Relaxed structures from a DFT study of these cases:
- a Si vacancy with added 3 H near the interface of HfO2/SiO2 on Si0.75Ge0.25(001) strained to Si
- a Si vacancy near the interface of HfO2/SiO2 on Si0.75Ge0.25(001) strained to Si

They can include metastable forms and reference structures, such as a clean host or a free molecule. Learned potentials proposed many of the starting structures, and made any amorphous part.

A periodic cell (Ge22H7Hf33O130Si99, net moment 1 μB), relaxed in r2SCAN:
291
Lattice="10.8885 0 0 0 10.8885 0 1.0626 -0.3853 38.1647" pbc="T T T"
O 2.839 2.772 0.068
O 8.307 8.141 0.117
Si 4.046 3.869 0.211
Si 9.473 9.276 0.191
Si 1.593 1.754 0.319
Si 1.997 7.062 0.285
Si 4.068 9.393 0.268
Si 7.203 6.984 0.393
Si 7.503 1.807 0.475
Si 9.143 3.577 0.475
Ge 2.826 0.061 1.529
Si 0.241 8.143 1.485
Si 8.514 0.057 1.624
Si 5.675 2.78 1.588
Si 3.069 5.511 1.627
Ge 5.586 8.186 1.619
Ge 8.303 5.394 1.723
Ge 0.066 2.759 1.756
Si 4.295 1.384 2.92
Si 9.808 6.798 2.949
Ge 1.556 4.218 2.985
Si 1.515 9.526 2.954
Ge 7.018 9.62 2.957
Si 6.909 4.093 3.114
Si 4.332 6.811 3.098
Si 9.763 1.298 3.164
Ge 2.933 2.741 4.341
Ge 8.402 8.168 4.335
Si 5.612 0.053 4.356
Si 8.336 2.718 4.408
Si 0.2 5.516 4.42
Si 2.905 8.204 4.353
Si 0.254 -0.043 4.456
Si 5.647 5.472 4.496
Si 6.977 1.371 5.745
Si 1.562 6.861 5.746
Si 4.278 9.56 5.739
Si 1.587 1.371 5.781
Si 4.256 4.109 5.772
Si 9.723 4.104 5.751
Si 7.04 6.83 5.798
Si 9.739 9.525 5.768
Si 2.958 0.042 7.147
Ge 8.357 0.01 7.138
Ge 5.61 2.72 7.133
Si 11.081 2.735 7.119
Ge 2.902 5.486 7.149
Si 5.653 8.207 7.119
Si 8.411 5.482 7.152
Ge 11.065 8.154 7.169
Si 9.746 1.382 8.52
Si 1.507 4.107 8.506
Ge 7.004 4.128 8.517
Si 4.313 6.855 8.505
Si 6.999 9.524 8.535
Ge 1.561 9.578 8.542
Si 4.285 1.367 8.563
Si 9.715 6.807 8.598
Si 2.899 2.784 9.837
Si 5.68 0.011 9.907
Si 11.037 0.014 9.929
Ge 8.357 2.714 9.943
Si 11.087 5.447 9.941
Si 5.644 5.518 9.883
Ge 2.958 8.18 9.95
Si 8.351 8.194 9.947
Si 1.571 1.393 11.157
Si 4.237 4.185 11.186
Si 7.037 1.284 11.311
Si 9.71 4.11 11.293
Si 1.553 6.809 11.323
Si 6.988 6.828 11.297
Si 4.38 9.551 11.289
Si 9.682 9.553 11.37
H 5.103 3.251 11.957
Ge 2.982 0.086 12.533
Ge 11.062 2.654 12.56
Si 2.984 5.517 12.674
Ge 8.37 5.497 12.704
Si 11.093 8.18 12.701
Si 8.308 0 12.822
Ge 5.68 8.18 12.761
H 6.317 3.275 13.532
H 5.385 1.845 13.589
Ge 1.605 4.052 13.878
Si 1.657 9.575 13.891
Si 9.771 1.317 14.084
Si 9.77 6.837 14.117
Si 4.255 1.15 14.243
Si 4.24 6.858 14.176
Si 7.145 4.214 14.311
Ge 7.025 9.519 14.368
Si 0.549 0.159 15.311
Si 2.649 2.485 15.266
Si 11.005 5.215 15.265
Si 8.819 2.988 15.402
Si 3.223 8.662 15.379
Si 5.863 5.796 15.501
Si 5.022 10.251 15.529
Si 8.269 7.858 15.652
O 1.537 1.387 15.76
O 9.972 4.069 15.891
O 7.023 6.853 15.961
H 0.9 5.857 16.342
O 3.051 3.317 16.599
O 8.257 2.187 16.715
O 11.197 10.222 16.716
O 2.42 8.547 16.84
O 5.107 5.434 16.902
H 5.269 10.626 16.951
O 8.925 8.1 17.143
Si 1.272 9.335 17.698
O 6.5 3.565 18.023
Si 7.88 2.728 18.194
Si 2.603 3.38 18.151
O 10.049 5.918 18.161
O 1.085 3.983 18.281
Si 5.329 4.651 18.289
Si 9.785 7.503 18.39
O 11.206 8.27 18.452
O 9.233 3.487 18.711
O 2.694 1.895 18.757
O 3.85 4.202 18.815
Si 10.516 4.507 18.834
O 2.002 10.253 18.816
O 7.436 1.525 19.153
O 5.968 5.566 19.463
Si 2.08 0.736 19.681
O 8.982 7.717 19.811
O 0.57 1.239 20.039
O 6.664 10.072 20.146
Si 7.529 0.546 20.422
O 10.736 4.776 20.403
O 9.125 0.252 20.595
O 2.933 0.55 21.037
Si 6.391 5.18 20.98
Si 10.394 1.019 21.209
O 7.832 4.521 21.256
Si 9.19 7.981 21.402
Hf 5.998 8.794 21.474
O 5.285 4.146 21.6
O 6.384 6.654 21.681
O 10.363 8.944 21.747
O 7.078 1.202 21.819
O 3.25 5.744 21.823
O 10.041 2.409 22.048
Hf 9.719 4.455 21.998
O 4.148 8.217 22.042
O 7.851 8.567 22.228
O 2.852 3.125 22.322
O 9.321 6.574 22.26
O 1.548 7.685 22.308
Si 3.886 4.351 22.351
O 11.044 0.268 22.494
Si 3.012 7.172 22.529
O 5.387 10.268 22.739
Hf 3.15 1.018 22.947
O 11.292 4.802 23.312
Hf 0.692 9.22 23.284
Hf 7.578 6.627 23.504
O 2.583 9.941 23.45
Hf 6.578 0.835 23.702
O 4.902 1.945 23.746
O 1.592 1.799 23.893
O 3.836 4.585 24.009
O 6.468 4.995 23.98
Hf 10.435 1.525 24.113
O 8.859 4.852 24.117
O 8.41 1.971 24.164
O 3.342 7.193 24.205
O 5.875 7.603 24.208
Hf 1.844 3.813 24.335
Hf 4.435 9.18 24.288
O 11.461 7.815 24.819
Hf 10.427 6.021 24.896
O 10.631 10.588 24.891
O 8.729 7.443 24.954
Hf 5.035 5.907 25.143
O 6.218 10.131 25.054
O 3.715 0.321 25.216
Hf 7.502 3.593 25.171
O 10.998 3.056 25.416
O 1.376 5.465 25.63
O 6.581 1.656 25.707
Hf 4.54 2.184 25.88
O 2.715 2.995 26.059
O 5.585 3.996 26.089
Hf 2.153 7.302 26.169
O 3.712 8.757 26.19
O 6.697 6.255 26.481
O 3.756 6.008 26.666
O 8.598 9.756 26.684
O 9.787 5.98 26.77
Hf 6.814 -0.261 26.919
Hf 8.293 7.572 26.946
Hf 10.517 10.405 26.946
O 1.451 0.759 27.004
O 1.276 9.104 27.026
O 7.993 3.742 27.064
Hf 3.015 10.459 27.062
O 9.92 1.437 27.19
Hf 0.934 2.699 27.315
O 4.689 0.873 27.51
O 6.49 8.797 27.714
Hf 6.505 4.899 28.049
O 1.941 6.889 28.229
O 9.968 7.929 28.18
O 7.263 1.116 28.351
O 10.386 3.897 28.358
Hf 8.873 2.479 28.534
O 2.236 3.774 28.476
O 4.899 3.651 28.609
Hf 3.374 5.454 28.65
O 8.018 6.155 28.706
Hf 9.95 5.837 28.909
O 5.219 6.37 29.004
O 2.765 9.705 29.023
O 10.614 10.318 29.029
Hf 0.828 8.495 29.134
Hf 5.593 1.864 29.358
O 0.919 1.85 29.5
Hf 5.759 8.309 29.544
O 7.293 3.453 29.558
O 5.405 10.466 29.814
O 3.723 1.49 30.049
O 11.065 6.919 30.27
O 9.273 1.866 30.429
Hf 2.35 2.951 30.354
O 2.899 5.095 30.536
O 7.376 8.186 30.52
Hf 10.893 0.473 30.739
Hf 3.602 10.346 30.674
O 9.53 4.652 30.887
O 4.394 8.451 31.041
O 0.911 9.345 31.041
O 5.843 2.489 31.39
Hf 7.921 3.227 31.548
O 1.94 0.84 31.753
O 1.045 3.671 31.804
Si 10.567 4.487 32.105
Si 7.702 8.386 32.089
O 3.491 3.361 32.224
O 7.063 4.914 32.218
Hf 11.155 7.851 32.294
O 9.872 0.076 32.429
O 2.382 7.195 32.412
O 9.162 7.824 32.357
O 7.452 9.934 32.459
Hf 2.503 5.166 32.611
Si 4.824 2.583 32.664
O 7.795 1.688 32.779
O 11.224 5.795 32.776
O 6.488 7.574 32.904
O 3.203 9.82 32.852
O 4.255 1.098 33.035
Si 8.398 0.228 33.07
Si 2.741 0.458 33.141
O 4.712 5.925 33.089
Hf 4.044 7.933 33.111
O 9.741 3.57 33.201
Si 6.362 5.92 33.235
O 5.434 3.305 33.994
O 11.189 8.708 34.082
O 1.914 0.765 34.457
O 2.426 5.172 34.573
O 7.174 5.821 34.648
O 8.249 0.045 34.694
Si 9.964 3.418 34.864
O 3.404 7.587 34.967
O 11.493 2.87 35.197
O 8.773 2.49 35.403
O 9.626 4.898 35.405
O 9.248 7.454 35.385
O 3.475 2.53 35.469
Si 5.103 2.785 35.52
Si 10.747 8.123 35.511
Si 1.943 1.95 35.574
Si 8.478 6.045 35.603
Si 2.426 6.425 35.592
Si 7.792 1.222 35.701
O 6.179 1.55 35.658
O 11.807 6.958 35.873
O 5.436 3.784 36.767
O 10.806 9.201 36.757
O 1.847 1.264 37.038
O 2.836 5.853 37.061
O 7.864 5.971 37.105
O 8.118 0.756 37.204
H 5.784 9.58 37.226
H 10.709 3.628 37.323
O 4.016 7.91 37.957

A periodic cell (Ge22H7Hf33O130Si99, charge +1), relaxed in r2SCAN:
291
Lattice="10.8885 0 0 0 10.8885 0 1.0626 -0.3853 38.1647" pbc="T T T"
O 2.826 2.785 0.09
O 8.294 8.154 0.138
Si 4.034 3.88 0.201
Si 9.463 9.286 0.179
Si 1.579 1.765 0.311
Si 1.986 7.07 0.272
Si 4.056 9.406 0.258
Si 7.192 6.992 0.383
Si 7.491 1.816 0.464
Si 9.132 3.588 0.467
Ge 2.813 0.073 1.526
Si 0.23 8.153 1.478
Si 8.503 0.068 1.617
Si 5.664 2.792 1.584
Si 3.058 5.522 1.622
Ge 5.572 8.195 1.612
Ge 8.289 5.402 1.721
Ge 0.051 2.77 1.754
Si 4.281 1.396 2.91
Si 9.796 6.808 2.937
Si 1.501 9.536 2.946
Ge 7.003 9.633 2.943
Ge 1.543 4.231 2.974
Si 6.895 4.105 3.112
Si 4.317 6.822 3.09
Si 9.748 1.309 3.158
Si 5.598 0.063 4.349
Ge 2.916 2.752 4.338
Si 2.889 8.214 4.347
Ge 8.386 8.178 4.327
Si 8.323 2.729 4.405
Si 0.185 5.527 4.415
Si 0.24 -0.032 4.451
Si 5.632 5.486 4.495
Si 6.961 1.38 5.734
Si 9.71 4.116 5.743
Si 1.547 6.87 5.738
Si 4.261 9.571 5.728
Si 1.569 1.381 5.777
Si 4.239 4.12 5.764
Si 7.028 6.845 5.794
Si 9.727 9.53 5.757
Si 2.94 0.049 7.141
Ge 8.338 0.017 7.135
Ge 5.596 2.727 7.129
Si 11.063 2.75 7.119
Ge 2.884 5.493 7.147
Si 8.4 5.494 7.148
Si 5.633 8.221 7.117
Ge 11.048 8.163 7.171
Si 9.737 1.372 8.508
Si 1.494 4.115 8.505
Ge 6.988 4.138 8.503
Si 4.3 6.86 8.496
Si 6.998 9.523 8.532
Ge 1.55 9.583 8.537
Si 4.267 1.376 8.551
Si 9.703 6.812 8.596
Si 2.883 2.785 9.835
Si 5.644 0.009 9.913
Si 11.028 0.024 9.935
Si 5.634 5.527 9.883
Si 11.074 5.45 9.945
Ge 8.345 2.736 9.953
Ge 2.945 8.18 9.951
Si 8.334 8.193 9.954
Si 1.563 1.396 11.164
Si 4.237 4.175 11.172
Si 7.097 1.217 11.254
Si 9.706 4.117 11.308
Si 1.542 6.81 11.32
Si 6.976 6.827 11.305
Si 4.362 9.54 11.301
Si 9.665 9.565 11.357
H 5.137 3.222 11.9
Ge 2.962 0.08 12.539
Ge 11.057 2.657 12.57
Si 2.984 5.508 12.682
Ge 8.354 5.497 12.717
Si 11.076 8.183 12.714
Ge 5.669 8.176 12.772
Si 8.293 0.005 12.875
H 5.394 1.802 13.539
H 6.3 3.272 13.541
Ge 1.6 4.054 13.886
Si 1.649 9.565 13.897
Si 9.779 1.323 14.1
Si 9.76 6.834 14.124
Si 4.26 1.143 14.229
Si 4.233 6.852 14.185
Si 7.135 4.205 14.319
Ge 7.007 9.503 14.387
Si 0.554 0.151 15.324
Si 2.658 2.489 15.269
Si 11.003 5.217 15.278
Si 8.811 2.986 15.42
Si 3.214 8.654 15.393
Si 5.854 5.787 15.518
Si 5.007 10.254 15.539
O 1.556 1.375 15.74
Si 8.268 7.849 15.67
O 9.967 4.07 15.883
O 7.016 6.848 15.957
H 0.9 5.864 16.35
O 3.048 3.316 16.6
O 8.249 2.181 16.72
O 11.198 10.221 16.723
O 2.409 8.542 16.843
O 5.095 5.431 16.908
H 5.261 10.64 16.955
O 8.924 8.096 17.148
Si 1.267 9.332 17.717
O 6.495 3.566 18.006
Si 7.87 2.725 18.206
Si 2.594 3.375 18.159
O 10.045 5.913 18.154
O 1.077 3.981 18.272
Si 5.324 4.647 18.302
Si 9.78 7.494 18.405
O 11.201 8.262 18.453
O 2.684 1.885 18.745
O 9.229 3.485 18.701
O 3.843 4.196 18.816
Si 10.511 4.505 18.844
O 2.005 10.25 18.82
O 7.418 1.523 19.154
O 5.967 5.563 19.464
Si 2.077 0.735 19.693
O 8.972 7.712 19.813
O 0.567 1.235 20.039
O 6.657 10.068 20.145
Si 7.522 0.54 20.427
O 10.732 4.778 20.405
O 9.121 0.255 20.579
O 2.936 0.551 21.038
Si 6.392 5.182 20.987
Si 10.386 1.019 21.209
O 7.832 4.517 21.246
Si 9.185 7.984 21.407
Hf 5.992 8.799 21.487
O 5.283 4.149 21.599
O 6.389 6.658 21.678
O 10.367 8.943 21.73
O 7.078 1.197 21.822
O 3.247 5.743 21.821
O 10.035 2.411 22.041
Hf 9.713 4.456 22.009
O 4.142 8.216 22.029
O 7.852 8.575 22.233
O 2.853 3.124 22.321
O 9.315 6.576 22.26
O 1.544 7.684 22.305
Si 3.884 4.352 22.353
O 11.028 0.267 22.494
Si 3.008 7.172 22.526
O 5.374 10.275 22.743
Hf 3.151 1.02 22.956
O 11.29 4.804 23.311
Hf 0.687 9.219 23.281
O 2.575 9.941 23.448
Hf 7.575 6.635 23.511
Hf 6.574 0.837 23.709
O 4.901 1.951 23.75
O 1.585 1.799 23.888
O 3.832 4.588 24.009
O 6.465 5.001 23.977
Hf 10.43 1.525 24.116
O 8.856 4.854 24.113
O 8.405 1.976 24.163
O 3.34 7.197 24.201
O 5.87 7.611 24.201
Hf 1.84 3.814 24.336
Hf 4.427 9.185 24.293
O 11.458 7.815 24.816
Hf 10.425 6.022 24.899
O 10.627 10.588 24.89
O 8.728 7.447 24.956
Hf 5.03 5.912 25.141
O 6.212 10.134 25.056
O 3.708 0.325 25.211
Hf 7.496 3.596 25.171
O 10.993 3.059 25.414
O 1.374 5.466 25.63
O 6.578 1.659 25.711
Hf 4.536 2.19 25.884
O 2.71 2.996 26.058
O 5.58 4.001 26.086
Hf 2.148 7.305 26.169
O 3.706 8.761 26.191
O 6.693 6.259 26.477
O 3.752 6.012 26.666
O 8.592 9.758 26.684
O 9.783 5.98 26.771
Hf 6.808 -0.261 26.922
Hf 8.288 7.576 26.948
Hf 10.511 10.408 26.945
O 1.444 0.763 27.004
O 1.269 9.106 27.024
O 7.988 3.745 27.064
Hf 3.008 10.463 27.061
O 9.913 1.441 27.187
Hf 0.927 2.702 27.313
O 4.681 0.874 27.509
O 6.486 8.796 27.714
Hf 6.499 4.903 28.046
O 1.933 6.889 28.228
O 9.962 7.931 28.181
O 7.256 1.117 28.353
O 10.379 3.898 28.36
Hf 8.865 2.481 28.532
O 2.23 3.775 28.476
O 4.893 3.65 28.603
Hf 3.367 5.456 28.647
O 8.012 6.158 28.705
Hf 9.944 5.839 28.907
O 5.212 6.37 29.004
O 2.757 9.706 29.02
O 10.607 10.321 29.029
Hf 0.823 8.498 29.131
Hf 5.585 1.867 29.355
O 0.911 1.851 29.502
Hf 5.753 8.309 29.543
O 7.284 3.455 29.557
O 5.395 10.463 29.81
O 3.717 1.491 30.053
O 11.056 6.924 30.273
O 9.263 1.868 30.431
Hf 2.343 2.952 30.353
O 2.892 5.098 30.535
O 7.37 8.188 30.521
Hf 10.884 0.476 30.737
Hf 3.593 10.346 30.67
O 9.52 4.654 30.889
O 4.387 8.452 31.043
O 0.908 9.349 31.04
O 5.837 2.488 31.391
Hf 7.913 3.228 31.543
O 1.933 0.844 31.756
O 1.038 3.675 31.804
Si 10.56 4.491 32.104
Si 7.694 8.392 32.089
O 3.484 3.365 32.225
O 7.057 4.915 32.221
Hf 11.146 7.853 32.284
O 9.865 0.078 32.431
O 2.374 7.199 32.413
O 9.154 7.831 32.365
O 7.442 9.94 32.461
Hf 2.495 5.171 32.603
Si 4.816 2.587 32.661
O 7.79 1.695 32.789
O 11.215 5.799 32.777
O 6.48 7.578 32.904
O 3.2 9.825 32.855
O 4.247 1.107 33.049
Si 8.39 0.232 33.068
Si 2.735 0.462 33.14
O 4.704 5.928 33.09
Hf 4.038 7.938 33.104
O 9.737 3.573 33.205
Si 6.353 5.925 33.231
O 5.425 3.312 33.993
O 11.188 8.708 34.081
O 1.909 0.769 34.46
O 2.414 5.173 34.573
O 7.165 5.826 34.648
O 8.242 0.047 34.695
Si 9.957 3.423 34.86
O 3.398 7.591 34.97
O 11.484 2.876 35.208
O 8.77 2.495 35.415
O 9.618 4.901 35.413
O 9.242 7.459 35.395
O 3.467 2.536 35.485
Si 5.094 2.79 35.513
Si 10.743 8.125 35.504
Si 1.934 1.957 35.568
Si 8.47 6.048 35.594
Si 2.419 6.43 35.582
Si 7.784 1.228 35.693
O 6.172 1.559 35.666
O 11.804 6.966 35.89
O 5.425 3.791 36.767
O 10.794 9.208 36.754
O 1.834 1.272 37.04
O 2.831 5.855 37.058
O 7.856 5.977 37.104
O 8.103 0.76 37.204
H 5.773 9.596 37.22
H 10.707 3.656 37.327
O 4.002 7.924 37.962

A periodic cell (Ge22H7Hf33O130Si99, charge +2, net moment 1 μB), relaxed in r2SCAN:
291
Lattice="10.8885 0 0 0 10.8885 0 1.0626 -0.3853 38.1647" pbc="T T T"
O 2.854 2.783 0.119
Si 4.059 3.882 0.188
O 8.33 8.147 0.168
Si 9.49 9.286 0.166
Si 4.094 9.406 0.243
Si 1.602 1.766 0.302
Si 2.015 7.066 0.253
Si 7.519 1.814 0.443
Si 9.167 3.588 0.447
Si 7.222 6.987 0.374
Ge 2.849 0.069 1.533
Si 0.268 8.158 1.48
Si 8.531 0.072 1.62
Si 5.701 2.795 1.585
Si 3.082 5.523 1.627
Ge 5.606 8.199 1.625
Ge 8.327 5.391 1.727
Ge 0.074 2.773 1.766
Si 4.32 1.397 2.901
Si 9.832 6.805 2.922
Si 1.535 9.537 2.948
Ge 7.039 9.633 2.942
Ge 1.574 4.229 2.969
Si 6.929 4.1 3.115
Si 4.346 6.823 3.089
Si 9.776 1.308 3.162
Ge 8.426 8.173 4.341
Si 5.634 0.065 4.367
Si 8.356 2.728 4.423
Ge 2.957 2.752 4.351
Si 0.209 5.52 4.431
Si 2.924 8.218 4.361
Si 0.277 -0.031 4.457
Si 5.663 5.484 4.496
Si 7 1.377 5.748
Si 1.581 6.866 5.738
Si 4.299 9.574 5.74
Si 1.609 1.382 5.778
Si 4.277 4.123 5.771
Si 9.742 4.109 5.761
Si 7.056 6.837 5.793
Si 9.766 9.53 5.757
Ge 8.386 0.008 7.149
Si 0.23 2.748 7.135
Si 5.675 8.215 7.129
Si 2.98 0.058 7.16
Ge 5.629 2.73 7.15
Ge 2.918 5.495 7.169
Si 8.42 5.486 7.165
Ge 11.086 8.161 7.183
Si 9.79 1.38 8.509
Si 1.537 4.116 8.533
Ge 7.017 4.132 8.531
Si 4.332 6.868 8.51
Si 7.029 9.518 8.536
Ge 1.589 9.585 8.539
Si 4.306 1.381 8.576
Si 9.73 6.807 8.594
Si 5.705 0 9.899
Ge 8.407 2.704 9.932
Si 2.936 2.801 9.884
Si 5.651 5.526 9.913
Si 11.073 0.015 9.952
Si 11.098 5.46 9.961
Ge 2.973 8.195 9.979
Si 8.378 8.188 9.961
Si 1.604 1.4 11.176
Si 4.214 4.254 11.248
Si 7.103 1.25 11.298
Si 9.72 4.111 11.294
Si 1.536 6.847 11.334
Si 7.001 6.833 11.3
Si 4.407 9.565 11.298
Si 9.715 9.543 11.374
H 6.264 2.151 12.109
H 5.05 3.442 12.161
Ge 3.057 0.146 12.588
Ge 11.071 2.652 12.591
Ge 8.326 5.448 12.734
Si 2.935 5.573 12.701
Si 11.103 8.202 12.73
Si 8.344 -0.046 12.82
Ge 5.691 8.18 12.789
H 5.404 2.142 13.922
Ge 1.59 4.07 13.898
Si 1.688 9.617 13.899
Si 9.761 1.304 14.077
Si 9.75 6.829 14.111
Si 4.22 6.89 14.19
Si 4.287 1.237 14.343
Si 7.045 4.142 14.284
Ge 7.026 9.518 14.379
Si 0.533 0.167 15.341
Si 2.606 2.505 15.327
Si 10.958 5.202 15.285
Si 8.752 2.951 15.399
Si 3.231 8.704 15.415
Si 5.819 5.772 15.514
Si 5.051 10.293 15.573
Si 8.255 7.833 15.67
O 1.473 1.424 15.787
O 9.898 4.055 15.837
O 7.014 6.81 15.912
H 0.843 5.833 16.372
O 3.004 3.363 16.627
O 8.204 2.162 16.707
O 11.178 10.195 16.707
O 2.415 8.561 16.848
O 5.071 5.433 16.909
H 5.357 10.617 16.993
O 8.901 8.081 17.145
Si 1.252 9.329 17.722
O 6.462 3.558 17.984
O 10.011 5.903 18.148
Si 7.836 2.717 18.199
Si 2.566 3.393 18.194
O 1.044 3.984 18.288
Si 5.305 4.647 18.309
Si 9.76 7.484 18.409
O 11.188 8.244 18.435
O 9.199 3.476 18.678
O 2.668 1.894 18.751
O 3.823 4.212 18.836
O 1.975 10.262 18.814
Si 10.473 4.5 18.855
O 7.384 1.519 19.15
O 5.968 5.558 19.458
Si 2.058 0.742 19.701
O 8.958 7.712 19.812
O 11.438 1.245 20.041
O 6.641 10.063 20.139
Si 7.503 0.536 20.424
O 10.694 4.778 20.41
O 9.106 0.26 20.563
O 2.92 0.547 21.038
Si 6.381 5.181 20.989
Si 10.365 1.019 21.209
O 7.818 4.51 21.245
Si 9.171 7.983 21.409
Hf 5.978 8.799 21.49
O 5.268 4.148 21.592
O 6.378 6.658 21.675
O 10.357 8.941 21.721
O 7.066 1.193 21.82
O 3.233 5.74 21.818
O 10.017 2.41 22.042
Hf 9.69 4.45 22.024
O 4.128 8.213 22.026
O 7.84 8.577 22.233
O 2.842 3.12 22.318
O 9.298 6.575 22.259
O 1.531 7.682 22.302
Si 3.872 4.35 22.351
O 11.006 0.263 22.492
Si 2.994 7.169 22.524
O 5.357 10.277 22.742
Hf 3.141 1.017 22.958
O 11.278 4.804 23.31
Hf 0.674 9.217 23.277
O 2.561 9.939 23.446
Hf 7.562 6.637 23.513
Hf 6.562 0.835 23.709
O 4.891 1.952 23.75
O 1.572 1.796 23.884
O 3.821 4.586 24.007
O 6.454 5 23.975
Hf 10.417 1.521 24.117
O 8.844 4.853 24.113
O 8.393 1.975 24.162
O 3.328 7.194 24.2
O 5.857 7.61 24.199
Hf 1.829 3.812 24.332
Hf 4.413 9.182 24.292
O 11.448 7.813 24.814
Hf 10.416 6.02 24.898
O 10.618 10.585 24.89
O 8.72 7.446 24.956
Hf 5.019 5.91 25.139
O 6.2 10.131 25.054
O 3.697 0.323 25.209
Hf 7.484 3.594 25.171
O 10.983 3.058 25.412
O 1.364 5.464 25.629
O 6.568 1.656 25.711
Hf 4.526 2.189 25.882
O 2.699 2.994 26.056
O 5.569 3.999 26.086
Hf 2.137 7.303 26.164
O 3.697 8.758 26.19
O 6.685 6.255 26.475
O 3.743 6.01 26.665
O 8.584 9.755 26.682
O 9.773 5.976 26.77
Hf 6.8 -0.265 26.918
Hf 8.279 7.573 26.946
Hf 10.502 10.406 26.942
O 1.435 0.762 27.007
O 1.259 9.104 27.022
O 7.978 3.74 27.063
Hf 2.999 10.461 27.056
O 9.906 1.439 27.184
Hf 0.918 2.701 27.307
O 4.671 0.873 27.509
O 6.482 8.789 27.712
Hf 6.49 4.9 28.044
O 1.92 6.883 28.226
O 9.955 7.926 28.18
O 7.249 1.111 28.351
O 10.371 3.893 28.362
Hf 8.857 2.477 28.526
O 2.223 3.772 28.476
O 4.885 3.645 28.605
Hf 3.357 5.455 28.641
O 8.004 6.152 28.706
Hf 9.936 5.836 28.901
O 5.204 6.367 29.004
O 2.75 9.698 29.015
O 10.601 10.317 29.029
Hf 0.816 8.496 29.124
Hf 5.579 1.861 29.349
O 0.907 1.848 29.508
Hf 5.754 8.303 29.539
O 7.277 3.45 29.557
O 5.386 10.451 29.805
O 3.715 1.483 30.06
Hf 2.343 2.947 30.349
O 11.047 6.923 30.276
O 9.254 1.861 30.431
O 2.888 5.097 30.536
O 7.371 8.186 30.522
Hf 10.881 0.473 30.733
Hf 3.585 10.336 30.662
O 9.517 4.644 30.896
O 4.386 8.442 31.044
O 0.914 9.346 31.037
O 5.841 2.475 31.392
Hf 7.911 3.22 31.535
O 1.933 0.839 31.763
O 1.042 3.671 31.806
Si 10.563 4.486 32.104
Si 7.695 8.393 32.088
O 3.488 3.363 32.226
O 7.063 4.908 32.228
Hf 11.145 7.847 32.268
O 9.868 0.073 32.434
O 2.375 7.195 32.416
O 9.154 7.836 32.376
O 7.439 9.941 32.463
Hf 2.496 5.167 32.593
Si 4.818 2.581 32.657
O 7.796 1.699 32.806
O 11.215 5.795 32.779
O 6.484 7.576 32.907
O 3.208 9.821 32.859
Si 8.393 0.231 33.064
Si 2.74 0.457 33.14
O 4.249 1.11 33.07
O 4.709 5.924 33.096
Hf 4.043 7.935 33.092
O 9.75 3.567 33.215
Si 6.358 5.923 33.228
O 5.432 3.309 33.991
O 11.206 8.697 34.079
O 1.92 0.764 34.469
O 2.414 5.165 34.573
O 8.252 0.04 34.697
O 7.173 5.826 34.652
Si 9.969 3.419 34.859
O 3.408 7.591 34.975
O 11.494 2.874 35.226
O 8.79 2.49 35.437
O 9.629 4.893 35.426
O 9.257 7.455 35.411
O 3.48 2.535 35.508
Si 5.106 2.787 35.503
Si 10.761 8.117 35.495
Si 1.946 1.957 35.564
Si 8.483 6.045 35.585
Si 2.43 6.427 35.569
Si 7.796 1.224 35.685
O 6.185 1.561 35.679
O 11.82 6.966 35.914
O 5.44 3.792 36.765
O 10.807 9.209 36.751
O 1.85 1.275 37.048
O 2.854 5.85 37.053
O 7.873 5.976 37.106
O 8.112 0.748 37.204
H 5.81 9.596 37.207
H 10.767 3.676 37.326
O 4.046 7.915 37.969
